Relaxed crystal structures

BaNi2F6 (Pnma), relaxed in r2SCAN+U:
{"group": "Pnma", "cell": {"a": 10.939, "b": 7.963, "c": 5.75}, "sites": [["Ba", "4c", 0.0544, 0.25, 0.5447], ["Ni", "8d", 0.1382, 0.9975, 0.0549], ["F", "8d", 0.974, 0.0324, 0.222], ["F", "8d", 0.212, 0.0337, 0.3698], ["F", "4c", 0.1372, 0.25, 0.9917], ["F", "4c", 0.131, 0.75, 0.133]]}
